Relaxed crystal structures

Hf3Ni3Sb4 (I-43d), relaxed in HSE06:
{"group": "I-43d", "cell": {"a": 9.023}, "sites": [["Hf", "12a", 0.375, 0, 0.25], ["Ni", "12b", 0.875, 0, 0.25], ["Sb", "16c", 0.0818, 0.0818, 0.0818]]}

Zr3Ni3Sb4 (I-43d), relaxed in HSE06:
{"group": "I-43d", "cell": {"a": 9.047}, "sites": [["Zr", "12a", 0.375, 0, 0.25], ["Ni", "12b", 0.875, 0, 0.25], ["Sb", "16c", 0.0817, 0.0817, 0.0817]]}

Sm3Au3Bi4 (I-43d), relaxed in HSE06:
{"group": "I-43d", "cell": {"a": 10.175}, "sites": [["Sm", "12a", 0.375, 0, 0.25], ["Au", "12b", 0.875, 0, 0.25], ["Bi", "16c", 0.0885, 0.0885, 0.0885]]}

Dy3Cu3Sb4 (I-43d), relaxed in HSE06:
{"group": "I-43d", "cell": {"a": 9.545}, "sites": [["Dy", "12a", 0.375, 0, 0.25], ["Cu", "12b", 0.875, 0, 0.25], ["Sb", "16c", 0.0792, 0.0792, 0.0792]]}

Tm3Au3Sb4 (I-43d), relaxed in HSE06:
{"group": "I-43d", "cell": {"a": 9.797}, "sites": [["Tm", "12a", 0.375, 0, 0.25], ["Au", "12b", 0.875, 0, 0.25], ["Sb", "16c", 0.088, 0.088, 0.088]]}

Lu3Au3Bi4 (I-43d), relaxed in HSE06:
{"group": "I-43d", "cell": {"a": 10.017}, "sites": [["Lu", "12a", 0.375, 0, 0.25], ["Au", "12b", 0.875, 0, 0.25], ["Bi", "16c", 0.091, 0.091, 0.091]]}
